Relaxed structures from a DFT study of the etch step (*N)2SiF2 + H2O(g) → (*N)SiF2(OH) + *NH (H2O breaking the Si-N back bond; once the site has reacted with 1 HF; the site also has a dative bond to *NH2) on β-Si3N4(0001) with 6.0 OH and 6.0 NH per nm²

They can include metastable forms, forms that only their symmetry keeps from distorting, and reference structures, such as a clean host or a free molecule. Many lattices were held, and may come from another functional. Learned potentials proposed many of the starting structures, and made any amorphous part.

A slab (2 F, 38 H, 60 N, 9 O and 45 Si atoms), relaxed in r2SCAN+rVV10 with the first 60 atoms held:
154
Lattice="13.1581 0 0 -6.5791 11.3953 0 0 0 22.5" pbc="T T F"
H 10.907 0.976 6
H 6.859 1.361 6
H 1.971 1.461 6
H 4.328 4.775 6
H 0.28 5.159 6
H 8.55 5.26 6
H -2.251 8.573 6
H 6.859 8.958 6
H 1.971 9.058 6
H 4.546 1.866 6.36
H -0.657 2.727 6.36
H 9.269 3.005 6.359
H -2.033 5.664 6.36
H 5.922 6.525 6.36
H 2.689 6.803 6.359
H 4.546 9.463 6.36
H -0.657 10.323 6.36
H -3.89 10.602 6.359
N 8.772 0 7.197
Si 10.487 0.212 7.197
Si 7.731 1.379 7.197
Si 1.52 2.207 7.197
N -0.203 2.392 7.197
N 4.609 2.426 7.197
N 8.752 2.779 7.197
N 2.193 3.798 7.197
Si 3.908 4.011 7.197
Si 1.152 5.177 7.197
Si 8.099 6.006 7.197
N -1.97 6.225 7.197
N 6.376 6.191 7.197
N 2.173 6.577 7.197
N -4.386 7.597 7.197
Si -2.672 7.809 7.197
Si 7.731 8.975 7.197
Si 1.52 9.804 7.197
N -0.203 9.989 7.197
N 4.609 10.023 7.197
N -4.406 10.375 7.197
N 4.386 0 8.649
N 10.985 1.02 8.649
N 1.97 1.372 8.649
N 6.783 1.406 8.649
Si 5.059 1.591 8.649
Si -1.152 2.42 8.649
Si 9.251 3.586 8.649
N -2.193 3.799 8.649
N 4.406 4.818 8.649
N 0.203 5.205 8.649
N 8.549 5.171 8.649
Si -1.52 5.389 8.649
Si 5.427 6.218 8.649
Si 2.672 7.384 8.649
N 4.386 7.597 8.649
N -2.173 8.617 8.649
N 1.97 8.969 8.649
N 6.782 9.003 8.649
Si 5.059 9.188 8.649
Si -1.152 10.017 8.649
Si -3.908 11.183 8.649
N 8.768 0.004 10.105
Si 10.482 0.183 10.085
Si 7.738 1.393 10.093
N -0.227 2.403 10.087
N 4.611 2.418 10.091
N 8.766 2.788 10.092
Si 3.904 3.999 10.106
Si 1.167 5.184 10.111
Si 8.082 6.011 10.096
N -1.952 6.208 10.098
N 6.358 6.193 10.095
N 2.186 6.592 10.103
N -4.377 7.593 10.122
Si -2.656 7.798 10.101
Si 7.749 8.986 10.094
Si 1.497 9.816 10.088
N -0.22 9.997 10.094
N 4.624 10.01 10.1
N -4.372 10.37 10.08
Si 1.504 2.157 10.177
N 2.182 3.774 10.187
N 10.974 0.981 11.543
N 6.805 1.444 11.542
Si -1.264 2.398 11.453
Si 9.219 3.613 11.55
N 8.499 5.167 11.544
Si 2.686 7.454 11.537
N 1.945 9.004 11.539
N 6.813 9.011 11.544
N 4.404 0.013 11.63
N 1.844 1.284 11.649
Si 5.082 1.601 11.551
N 10.942 3.813 11.615
N 4.387 4.827 11.551
N 0.242 5.243 11.594
Si -1.501 5.398 11.563
Si 5.414 6.221 11.555
N 4.401 7.621 11.638
N -2.12 8.566 11.55
Si 5.102 9.202 11.57
Si -1.162 10.005 11.561
Si -3.89 11.165 11.557
H 0.356 3.421 12.412
N -0.148 2.61 12.786
N 4.579 2.478 12.94
N -4.249 10.148 12.863
Si 10.476 0.222 13.029
Si 7.728 1.373 13.012
N 8.768 2.737 12.958
Si 3.933 4.057 13.038
Si 8.104 5.988 13.024
N -2.024 6.223 12.97
N 6.408 6.225 12.958
N 2.216 6.657 12.976
Si -2.69 7.817 13.021
Si 7.766 8.916 13.003
Si 1.538 9.839 13.014
N -0.163 10.031 12.965
N 4.542 10.036 12.97
N 8.775 0.024 13.141
Si 1.179 5.323 13.084
N 8.781 7.541 13.159
Si 1.18 1.473 13.364
N 2.227 3.968 13.355
F 0.212 0.171 13.455
H 4.038 1.844 13.53
H 9.535 2.664 13.626
H -0.618 2.959 13.622
H -2.51 5.602 13.618
H 3.012 6.531 13.602
H 6.105 6.935 13.628
H 4.077 9.406 13.623
H -0.481 10.732 13.636
H -3.662 10.292 13.675
F 2.624 1.006 14.055
H 5.977 1.956 14.18
H 8.403 4.186 14.237
H -0.61 5.868 14.211
H -1.273 8.952 14.246
O 10.923 1.174 14.285
O 6.735 1.353 14.304
H 2.043 3.64 14.308
O 4.466 4.877 14.349
O 8.597 5.134 14.323
H 5.394 5.153 14.268
H 1.881 8.084 14.27
O -2.181 8.621 14.344
O 6.783 8.896 14.308
O 2.058 9.037 14.337
H 6.112 9.594 14.258
O 0.182 5.319 14.363
H 11.824 1.112 14.631
O 0.747 2.116 14.907
H 1.267 1.747 15.627

A slab (2 F, 38 H, 60 N, 9 O and 45 Si atoms), relaxed in r2SCAN+rVV10 with the first 60 atoms held:
154
Lattice="13.1581 0 0 -6.5791 11.3953 0 0 0 22.5" pbc="T T F"
H 10.907 0.976 6
H 6.859 1.361 6
H 1.971 1.461 6
H 4.328 4.775 6
H 0.28 5.159 6
H 8.55 5.26 6
H -2.251 8.573 6
H 6.859 8.958 6
H 1.971 9.058 6
H 4.546 1.866 6.36
H -0.657 2.727 6.36
H 9.269 3.005 6.359
H -2.033 5.664 6.36
H 5.922 6.525 6.36
H 2.689 6.803 6.359
H 4.546 9.463 6.36
H -0.657 10.323 6.36
H -3.89 10.602 6.359
N 8.772 0 7.197
Si 10.487 0.212 7.197
Si 7.731 1.379 7.197
Si 1.52 2.207 7.197
N -0.203 2.392 7.197
N 4.609 2.426 7.197
N 8.752 2.779 7.197
N 2.193 3.798 7.197
Si 3.908 4.011 7.197
Si 1.152 5.177 7.197
Si 8.099 6.006 7.197
N -1.97 6.225 7.197
N 6.376 6.191 7.197
N 2.173 6.577 7.197
N -4.386 7.597 7.197
Si -2.672 7.809 7.197
Si 7.731 8.975 7.197
Si 1.52 9.804 7.197
N -0.203 9.989 7.197
N 4.609 10.023 7.197
N -4.406 10.375 7.197
N 4.386 0 8.649
N 10.985 1.02 8.649
N 1.97 1.372 8.649
N 6.783 1.406 8.649
Si 5.059 1.591 8.649
Si -1.152 2.42 8.649
Si 9.251 3.586 8.649
N -2.193 3.799 8.649
N 4.406 4.818 8.649
N 0.203 5.205 8.649
N 8.549 5.171 8.649
Si -1.52 5.389 8.649
Si 5.427 6.218 8.649
Si 2.672 7.384 8.649
N 4.386 7.597 8.649
N -2.173 8.617 8.649
N 1.97 8.969 8.649
N 6.782 9.003 8.649
Si 5.059 9.188 8.649
Si -1.152 10.017 8.649
Si -3.908 11.183 8.649
Si 10.493 0.188 10.09
Si 7.748 1.375 10.088
Si 1.513 2.19 10.143
N -0.218 2.406 10.085
N 4.623 2.418 10.095
N 8.767 2.781 10.093
N 2.194 3.786 10.124
Si 3.91 4 10.094
Si 1.165 5.175 10.095
Si 8.081 6.013 10.093
N -1.951 6.216 10.099
N 6.357 6.195 10.096
N 2.178 6.585 10.098
N -4.379 7.595 10.109
Si -2.662 7.803 10.1
Si 7.745 8.988 10.099
Si 1.497 9.796 10.101
N -0.225 9.998 10.102
N 4.625 10.007 10.102
N -4.397 10.398 10.11
N 2.2 11.381 10.113
N 10.985 1.006 11.545
N 6.819 1.396 11.535
Si -1.211 2.429 11.478
N 4.382 4.827 11.531
N 8.506 5.167 11.541
N 6.8 8.972 11.542
N 1.894 1.374 11.625
Si 5.103 1.605 11.554
Si 9.226 3.606 11.55
N 10.947 3.815 11.635
N 0.226 5.174 11.554
Si -1.495 5.396 11.558
Si 5.409 6.211 11.556
Si 2.663 7.392 11.564
N -2.162 8.6 11.55
N 1.929 8.956 11.551
Si 5.09 9.177 11.562
Si -1.177 10.022 11.568
Si -3.933 11.213 11.597
N 4.381 0.025 11.667
N 4.38 7.599 11.661
N -0.218 2.444 12.937
N 4.742 2.55 12.94
N 4.585 10.056 12.937
Si 10.459 0.196 12.993
Si 7.738 1.344 13.003
N 8.766 2.719 12.954
Si 3.909 4.035 13.002
Si 1.181 5.113 13.015
Si 8.107 6.005 13.009
N -2.004 6.244 12.966
N 6.404 6.209 12.966
N 2.18 6.502 12.966
Si -2.693 7.827 13.016
Si 7.722 8.928 13.018
Si 1.53 9.796 13.017
N -0.172 10.02 12.971
N -4.458 10.308 12.954
N 8.776 7.57 13.118
N 2.19 11.378 13.13
N 2.212 3.744 13.189
Si 1.628 2.111 13.26
H -0.404 3.305 13.475
H -0.712 1.771 13.551
H 4.349 1.918 13.634
H 9.516 2.675 13.642
H -2.487 5.625 13.619
H 2.951 6.428 13.633
H 6.094 6.916 13.635
H -0.479 10.725 13.644
H 4.359 9.447 13.718
H -3.866 10.454 13.765
F 2.85 1.202 13.935
H 8.412 4.223 14.243
H 5.252 5.223 14.243
H -0.572 5.704 14.183
O 10.995 1.089 14.27
O 6.794 1.317 14.337
H 6.126 2.02 14.301
O 4.329 4.923 14.312
O 0.15 5.054 14.285
O 8.629 5.167 14.313
H 1.846 8.025 14.267
O -2.229 8.66 14.336
O 6.762 8.827 14.334
H -1.319 8.99 14.251
O 2.038 8.974 14.332
F 0.956 1.889 14.823
H 6.508 9.662 14.769
H 11.427 0.592 14.997
H 0.298 0.495 15.566
O 6.236 11.18 15.783
H 6.33 11.008 16.726

A slab (2 F, 38 H, 60 N, 9 O and 45 Si atoms), relaxed in r2SCAN+rVV10 with the first 60 atoms held:
154
Lattice="13.1581 0 0 -6.5791 11.3953 0 0 0 22.5" pbc="T T F"
H 10.907 0.976 6
H 6.859 1.361 6
H 1.971 1.461 6
H 4.328 4.775 6
H 0.28 5.159 6
H 8.55 5.26 6
H -2.251 8.573 6
H 6.859 8.958 6
H 1.971 9.058 6
H 4.546 1.866 6.36
H -0.657 2.727 6.36
H 9.269 3.005 6.359
H -2.033 5.664 6.36
H 5.922 6.525 6.36
H 2.689 6.803 6.359
H 4.546 9.463 6.36
H -0.657 10.323 6.36
H -3.89 10.602 6.359
N 8.772 0 7.197
Si 10.487 0.212 7.197
Si 7.731 1.379 7.197
Si 1.52 2.207 7.197
N -0.203 2.392 7.197
N 4.609 2.426 7.197
N 8.752 2.779 7.197
N 2.193 3.798 7.197
Si 3.908 4.011 7.197
Si 1.152 5.177 7.197
Si 8.099 6.006 7.197
N -1.97 6.225 7.197
N 6.376 6.191 7.197
N 2.173 6.577 7.197
N -4.386 7.597 7.197
Si -2.672 7.809 7.197
Si 7.731 8.975 7.197
Si 1.52 9.804 7.197
N -0.203 9.989 7.197
N 4.609 10.023 7.197
N -4.406 10.375 7.197
N 4.386 0 8.649
N 10.985 1.02 8.649
N 1.97 1.372 8.649
N 6.783 1.406 8.649
Si 5.059 1.591 8.649
Si -1.152 2.42 8.649
Si 9.251 3.586 8.649
N -2.193 3.799 8.649
N 4.406 4.818 8.649
N 0.203 5.205 8.649
N 8.549 5.171 8.649
Si -1.52 5.389 8.649
Si 5.427 6.218 8.649
Si 2.672 7.384 8.649
N 4.386 7.597 8.649
N -2.173 8.617 8.649
N 1.97 8.969 8.649
N 6.782 9.003 8.649
Si 5.059 9.188 8.649
Si -1.152 10.017 8.649
Si -3.908 11.183 8.649
Si 10.492 0.19 10.091
Si 7.748 1.375 10.088
Si 1.512 2.191 10.145
N -0.218 2.406 10.086
N 4.623 2.417 10.095
N 8.767 2.783 10.093
N 2.194 3.786 10.12
Si 3.908 3.998 10.092
Si 1.166 5.174 10.094
Si 8.084 6.012 10.092
N -1.952 6.216 10.1
N 6.361 6.196 10.093
N 2.179 6.585 10.097
N -4.38 7.597 10.12
Si -2.66 7.803 10.102
Si 7.745 8.99 10.099
Si 1.498 9.797 10.101
N -0.225 9.996 10.102
N 4.626 10.007 10.102
N -4.399 10.399 10.111
N 2.2 11.382 10.108
N 10.984 1.004 11.543
N 6.821 1.398 11.535
Si -1.208 2.423 11.482
N 4.385 4.825 11.526
N 8.513 5.167 11.54
Si 5.407 6.208 11.545
N 1.933 8.958 11.549
N 6.795 8.97 11.55
N 1.894 1.379 11.627
Si 5.107 1.607 11.555
Si 9.232 3.601 11.552
N 10.951 3.813 11.635
N 0.227 5.176 11.553
Si -1.492 5.393 11.558
Si 2.661 7.392 11.564
N -2.162 8.6 11.554
Si 5.079 9.179 11.564
Si -1.174 10.023 11.57
Si -3.929 11.224 11.592
N 4.384 0.027 11.664
N 4.381 7.597 11.661
N -0.217 2.435 12.943
N 4.743 2.551 12.94
N 4.6 10.059 12.943
N -4.447 10.303 12.943
Si 10.469 0.204 13.008
Si 7.743 1.343 13.004
N 8.768 2.723 12.96
Si 3.91 4.037 12.998
Si 1.184 5.114 13.014
Si 8.112 5.997 13.004
N -2.005 6.242 12.963
N 6.409 6.205 12.951
N 2.18 6.505 12.965
Si -2.681 7.825 13.021
Si 7.739 8.929 12.993
Si 1.535 9.799 13.018
N -0.17 10.02 12.972
N 8.779 7.569 13.15
N 2.196 11.378 13.12
N 2.219 3.75 13.175
Si 1.628 2.121 13.276
H -0.408 3.292 13.484
H -0.715 1.76 13.558
H 4.347 1.92 13.636
H 9.526 2.66 13.639
H -2.471 5.621 13.626
H 2.946 6.438 13.637
H 6.072 6.905 13.61
H -0.473 10.727 13.643
H 4.403 9.465 13.743
H -3.872 10.469 13.762
F 2.848 1.187 13.925
H 8.421 4.22 14.249
H 5.268 5.199 14.242
H -0.553 5.71 14.208
O 10.992 1.092 14.272
O 6.794 1.309 14.332
H 6.125 2.011 14.302
O 4.337 4.928 14.305
O 0.159 5.052 14.288
O 8.615 5.17 14.321
H 1.837 8.031 14.279
O -2.227 8.657 14.345
H -1.32 8.998 14.267
O 2.042 8.978 14.332
O 6.767 8.885 14.351
F 0.992 1.964 14.833
H 11.533 0.598 14.973
H 7.207 8.404 15.064
H 6.34 10.477 15.266
H 0.226 0.492 15.706
O 6.079 11.249 15.801

A slab (2 F, 38 H, 60 N, 9 O and 45 Si atoms), relaxed in r2SCAN+rVV10 with the first 60 atoms held:
154
Lattice="13.1581 0 0 -6.5791 11.3953 0 0 0 22.5" pbc="T T F"
H 10.907 0.976 6
H 6.859 1.361 6
H 1.971 1.461 6
H 4.328 4.775 6
H 0.28 5.159 6
H 8.55 5.26 6
H -2.251 8.573 6
H 6.859 8.958 6
H 1.971 9.058 6
H 4.546 1.866 6.36
H -0.657 2.727 6.36
H 9.269 3.005 6.359
H -2.033 5.664 6.36
H 5.922 6.525 6.36
H 2.689 6.803 6.359
H 4.546 9.463 6.36
H -0.657 10.323 6.36
H -3.89 10.602 6.359
N 8.772 0 7.197
Si 10.487 0.212 7.197
Si 7.731 1.379 7.197
Si 1.52 2.207 7.197
N -0.203 2.392 7.197
N 4.609 2.426 7.197
N 8.752 2.779 7.197
N 2.193 3.798 7.197
Si 3.908 4.011 7.197
Si 1.152 5.177 7.197
Si 8.099 6.006 7.197
N -1.97 6.225 7.197
N 6.376 6.191 7.197
N 2.173 6.577 7.197
N -4.386 7.597 7.197
Si -2.672 7.809 7.197
Si 7.731 8.975 7.197
Si 1.52 9.804 7.197
N -0.203 9.989 7.197
N 4.609 10.023 7.197
N -4.406 10.375 7.197
N 4.386 0 8.649
N 10.985 1.02 8.649
N 1.97 1.372 8.649
N 6.783 1.406 8.649
Si 5.059 1.591 8.649
Si -1.152 2.42 8.649
Si 9.251 3.586 8.649
N -2.193 3.799 8.649
N 4.406 4.818 8.649
N 0.203 5.205 8.649
N 8.549 5.171 8.649
Si -1.52 5.389 8.649
Si 5.427 6.218 8.649
Si 2.672 7.384 8.649
N 4.386 7.597 8.649
N -2.173 8.617 8.649
N 1.97 8.969 8.649
N 6.782 9.003 8.649
Si 5.059 9.188 8.649
Si -1.152 10.017 8.649
Si -3.908 11.183 8.649
Si 10.494 0.19 10.093
Si 7.747 1.377 10.091
Si 1.513 2.191 10.145
N -0.218 2.407 10.087
N 4.627 2.416 10.097
N 8.769 2.783 10.094
N 2.194 3.785 10.12
Si 3.91 3.995 10.093
Si 1.164 5.172 10.093
Si 8.081 6.01 10.095
N -1.955 6.218 10.1
N 6.358 6.193 10.096
N 2.175 6.583 10.094
N -4.385 7.597 10.121
Si -2.667 7.805 10.103
Si 7.743 8.994 10.095
Si 1.503 9.8 10.097
N -0.222 9.99 10.103
N 4.62 10.005 10.099
N -4.398 10.399 10.107
N 2.202 11.387 10.108
N 6.824 1.393 11.54
Si -1.203 2.423 11.486
N 4.385 4.819 11.529
N 8.51 5.167 11.546
N 1.967 8.97 11.537
N 6.788 8.986 11.536
Si 5.074 9.161 11.546
N 11.01 0.985 11.556
N 1.895 1.379 11.627
Si 5.109 1.601 11.56
Si 9.229 3.6 11.556
N 10.95 3.812 11.639
N 0.224 5.177 11.552
Si -1.495 5.396 11.558
Si 5.408 6.199 11.553
Si 2.658 7.389 11.556
N -2.184 8.608 11.558
Si -1.172 10.02 11.57
Si -3.926 11.223 11.586
N 4.383 0.024 11.655
N 4.378 7.586 11.655
N -0.215 2.438 12.947
N 4.743 2.546 12.944
N -0.153 9.979 12.933
N -4.442 10.296 12.93
Si 10.48 0.186 13.013
Si 7.74 1.323 13.014
N 8.774 2.705 12.954
Si 3.912 4.031 13.002
Si 1.182 5.116 13.011
Si 8.1 5.996 13.014
N 6.401 6.203 12.963
N -2.015 6.251 12.964
N 2.175 6.508 12.96
Si -2.701 7.832 13.011
Si 7.721 8.935 13
Si 1.524 9.794 13.005
N 4.572 9.998 12.975
N 2.212 11.366 13.122
N 2.217 3.753 13.173
N 8.758 7.572 13.164
Si 1.63 2.125 13.274
H -0.403 3.296 13.488
H -0.709 1.76 13.564
H 9.525 2.66 13.642
H -2.493 5.622 13.612
H 2.943 6.438 13.63
H 6.091 6.912 13.63
H 4.019 9.377 13.573
H 4.382 1.915 13.655
H -0.622 10.204 13.804
H -3.905 10.512 13.76
F 2.838 1.183 13.929
H 5.914 9.474 14.048
H 8.427 4.211 14.245
H -0.559 5.721 14.185
O 11.048 1.042 14.282
O 4.325 4.924 14.312
O 0.152 5.061 14.282
H 5.252 5.21 14.26
O 8.626 5.16 14.318
H 1.831 8.037 14.282
O -2.196 8.692 14.319
O 6.708 8.941 14.296
O 2.07 8.977 14.313
O 6.828 1.325 14.363
H 6.175 2.039 14.352
F 0.997 1.995 14.843
H 11.563 0.554 14.993
H -2.684 8.498 15.125
H 6.54 10.496 15.709
H 0.267 0.613 15.782
O 6.155 11.348 15.962

A slab (2 F, 38 H, 60 N, 9 O and 45 Si atoms), relaxed in r2SCAN+rVV10 with the first 60 atoms held:
154
Lattice="13.1581 0 0 -6.5791 11.3953 0 0 0 22.5" pbc="T T F"
H 10.907 0.976 6
H 6.859 1.361 6
H 1.971 1.461 6
H 4.328 4.775 6
H 0.28 5.159 6
H 8.55 5.26 6
H -2.251 8.573 6
H 6.859 8.958 6
H 1.971 9.058 6
H 4.546 1.866 6.36
H -0.657 2.727 6.36
H 9.269 3.005 6.359
H -2.033 5.664 6.36
H 5.922 6.525 6.36
H 2.689 6.803 6.359
H 4.546 9.463 6.36
H -0.657 10.323 6.36
H -3.89 10.602 6.359
N 8.772 0 7.197
Si 10.487 0.212 7.197
Si 7.731 1.379 7.197
Si 1.52 2.207 7.197
N -0.203 2.392 7.197
N 4.609 2.426 7.197
N 8.752 2.779 7.197
N 2.193 3.798 7.197
Si 3.908 4.011 7.197
Si 1.152 5.177 7.197
Si 8.099 6.006 7.197
N -1.97 6.225 7.197
N 6.376 6.191 7.197
N 2.173 6.577 7.197
N -4.386 7.597 7.197
Si -2.672 7.809 7.197
Si 7.731 8.975 7.197
Si 1.52 9.804 7.197
N -0.203 9.989 7.197
N 4.609 10.023 7.197
N -4.406 10.375 7.197
N 4.386 0 8.649
N 10.985 1.02 8.649
N 1.97 1.372 8.649
N 6.783 1.406 8.649
Si 5.059 1.591 8.649
Si -1.152 2.42 8.649
Si 9.251 3.586 8.649
N -2.193 3.799 8.649
N 4.406 4.818 8.649
N 0.203 5.205 8.649
N 8.549 5.171 8.649
Si -1.52 5.389 8.649
Si 5.427 6.218 8.649
Si 2.672 7.384 8.649
N 4.386 7.597 8.649
N -2.173 8.617 8.649
N 1.97 8.969 8.649
N 6.782 9.003 8.649
Si 5.059 9.188 8.649
Si -1.152 10.017 8.649
Si -3.908 11.183 8.649
Si 10.501 0.19 10.099
Si 7.746 1.378 10.089
Si 1.517 2.188 10.146
N -0.219 2.407 10.098
N 4.622 2.418 10.091
N 8.762 2.783 10.091
N 2.19 3.787 10.121
Si 3.907 3.997 10.096
Si 1.161 5.176 10.093
Si 8.073 6.011 10.098
N -1.965 6.218 10.087
N 6.347 6.185 10.106
N 2.18 6.583 10.094
N -4.386 7.594 10.117
Si -2.667 7.804 10.099
Si 7.744 8.989 10.097
Si 1.503 9.799 10.099
N -0.218 9.995 10.099
N 4.627 10.004 10.108
N -4.385 10.384 10.096
N 2.205 11.387 10.121
N 6.819 1.412 11.538
Si 5.099 1.597 11.547
Si -1.225 2.447 11.487
Si 9.211 3.612 11.548
N 0.209 5.2 11.544
N 8.489 5.169 11.55
Si -1.513 5.408 11.544
N 1.94 8.958 11.548
N 6.811 9.001 11.55
N 4.398 0.018 11.637
N 11.01 0.998 11.566
N 1.906 1.354 11.614
N 10.924 3.829 11.604
N 4.369 4.797 11.553
Si 5.398 6.184 11.572
Si 2.669 7.39 11.556
N -2.145 8.581 11.55
Si 5.099 9.171 11.567
Si -1.171 10.009 11.563
Si -3.907 11.196 11.57
N 4.386 7.593 11.663
N 4.653 2.479 12.946
N -4.304 10.234 12.906
Si 10.476 0.193 13.014
Si 7.741 1.344 13.005
N -0.295 2.615 12.987
N 8.771 2.714 12.95
Si 3.825 3.974 13.005
Si 1.182 5.113 12.991
Si 8.092 6 13.025
N -2.015 6.238 12.963
N 6.388 6.193 12.986
N 2.195 6.492 12.952
Si -2.697 7.83 13.025
Si 7.763 8.948 13.014
Si 1.531 9.8 13.011
N -0.168 10.017 12.969
N 4.578 10.025 12.977
N 2.202 11.378 13.135
Si 1.456 1.983 13.233
N 2.123 3.692 13.164
N 8.769 7.561 13.15
H -0.432 3.557 13.361
H 4.2 1.841 13.6
H -2.509 5.616 13.606
H 2.971 6.398 13.611
H 6.087 6.916 13.642
H 4.1 9.393 13.622
H -0.478 10.719 13.641
H -0.835 2.051 13.658
H 9.507 2.702 13.653
F 0.586 0.65 13.812
H -3.876 10.526 13.778
H -0.573 5.801 14.142
H 6.048 1.971 14.219
H 5.185 5.164 14.245
H 1.874 8.012 14.233
H 6.093 9.611 14.236
O 10.962 1.075 14.324
O 6.772 1.325 14.317
F 2.651 1.471 14.272
H 8.375 4.222 14.283
O 4.262 4.865 14.314
O 0.158 5.162 14.287
O 8.624 5.158 14.323
O 6.781 8.931 14.319
H -1.287 8.956 14.258
O 2.063 8.963 14.31
O -2.193 8.62 14.355
H 11.672 0.709 14.866
H 0.568 3.691 15.55
O 0.584 2.722 15.571
H 1.361 2.477 16.083

A slab (2 F, 38 H, 60 N, 9 O and 45 Si atoms), relaxed in r2SCAN+rVV10 with the first 60 atoms held:
154
Lattice="13.1581 0 0 -6.5791 11.3953 0 0 0 22.5" pbc="T T F"
H 10.907 0.976 6
H 6.859 1.361 6
H 1.971 1.461 6
H 4.328 4.775 6
H 0.28 5.159 6
H 8.55 5.26 6
H -2.251 8.573 6
H 6.859 8.958 6
H 1.971 9.058 6
H 4.546 1.866 6.36
H -0.657 2.727 6.36
H 9.269 3.005 6.359
H -2.033 5.664 6.36
H 5.922 6.525 6.36
H 2.689 6.803 6.359
H 4.546 9.463 6.36
H -0.657 10.323 6.36
H -3.89 10.602 6.359
N 8.772 0 7.197
Si 10.487 0.212 7.197
Si 7.731 1.379 7.197
Si 1.52 2.207 7.197
N -0.203 2.392 7.197
N 4.609 2.426 7.197
N 8.752 2.779 7.197
N 2.193 3.798 7.197
Si 3.908 4.011 7.197
Si 1.152 5.177 7.197
Si 8.099 6.006 7.197
N -1.97 6.225 7.197
N 6.376 6.191 7.197
N 2.173 6.577 7.197
N -4.386 7.597 7.197
Si -2.672 7.809 7.197
Si 7.731 8.975 7.197
Si 1.52 9.804 7.197
N -0.203 9.989 7.197
N 4.609 10.023 7.197
N -4.406 10.375 7.197
N 4.386 0 8.649
N 10.985 1.02 8.649
N 1.97 1.372 8.649
N 6.783 1.406 8.649
Si 5.059 1.591 8.649
Si -1.152 2.42 8.649
Si 9.251 3.586 8.649
N -2.193 3.799 8.649
N 4.406 4.818 8.649
N 0.203 5.205 8.649
N 8.549 5.171 8.649
Si -1.52 5.389 8.649
Si 5.427 6.218 8.649
Si 2.672 7.384 8.649
N 4.386 7.597 8.649
N -2.173 8.617 8.649
N 1.97 8.969 8.649
N 6.782 9.003 8.649
Si 5.059 9.188 8.649
Si -1.152 10.017 8.649
Si -3.908 11.183 8.649
N 8.768 0.003 10.109
Si 10.487 0.198 10.094
Si 7.74 1.394 10.095
Si 1.499 2.211 10.095
N -0.225 2.402 10.101
N 4.629 2.421 10.092
N 8.766 2.794 10.1
Si 3.915 3.997 10.103
Si 1.161 5.19 10.112
Si 8.086 6.004 10.097
N -1.942 6.208 10.108
N 6.357 6.186 10.098
N 2.184 6.591 10.098
N -4.381 7.588 10.115
Si -2.659 7.793 10.101
Si 7.744 8.979 10.095
Si 1.501 9.812 10.092
N -0.222 9.991 10.1
N 4.616 10.009 10.096
N -4.385 10.372 10.096
N 2.196 3.801 10.169
N 10.98 0.992 11.542
N 2.01 1.343 11.459
N 6.795 1.435 11.543
Si 5.076 1.578 11.544
N 8.522 5.172 11.548
Si 2.675 7.425 11.543
N 1.943 8.981 11.54
N 6.805 9.01 11.544
Si -1.178 2.398 11.563
Si 9.246 3.603 11.566
N 4.399 4.81 11.565
N 0.246 5.204 11.591
Si -1.49 5.381 11.575
Si 5.415 6.226 11.555
N 4.393 7.614 11.647
N -2.162 8.589 11.552
Si 5.09 9.202 11.562
Si -1.159 9.993 11.57
Si -3.899 11.175 11.561
N -2.19 3.801 11.662
N -2.178 11.385 11.669
H 2.216 1.965 12.234
N 4.518 2.443 12.929
N 2.217 6.55 12.943
Si 10.452 0.228 13.02
Si 7.722 1.359 13.011
N -0.306 2.346 13.028
N 8.748 2.736 12.972
Si 3.94 4.051 13.048
Si 8.127 6.027 13.009
N -2.025 6.245 12.968
N 6.419 6.242 12.96
Si -2.693 7.834 13.026
Si 7.735 8.975 13.02
Si 1.536 9.812 13.012
N -0.166 9.995 12.976
N 4.568 10.055 12.961
N -4.441 10.359 12.96
H 0.49 1.734 13.135
Si 1.167 5.212 13.077
N -4.388 7.607 13.137
N 2.175 11.393 13.123
N 2.255 3.924 13.543
H 4.079 1.793 13.576
H 9.52 2.619 13.633
H -0.292 3.148 13.642
H -2.498 5.624 13.628
H 2.981 6.511 13.615
H 6.138 6.995 13.595
H 4.144 9.429 13.646
H -0.478 10.702 13.643
H -3.871 10.518 13.786
H 5.481 5.241 14.079
H -0.629 5.865 14.144
H 11.705 1.557 14.183
H 8.462 4.233 14.222
O 10.851 1.093 14.337
O 6.732 1.313 14.309
H 6.02 1.97 14.266
O 4.6 4.864 14.315
O 8.63 5.187 14.313
O 0.145 5.298 14.336
H 1.838 8.059 14.302
O -2.222 8.665 14.342
O 6.751 8.893 14.322
H -1.304 8.973 14.276
O 2.074 8.998 14.322
H 6.077 9.59 14.322
F 2.36 1.507 14.656
Si 2.095 3.05 15.023
F 0.649 3.002 15.636
H 3.828 4.111 15.868
O 3.149 3.476 16.151
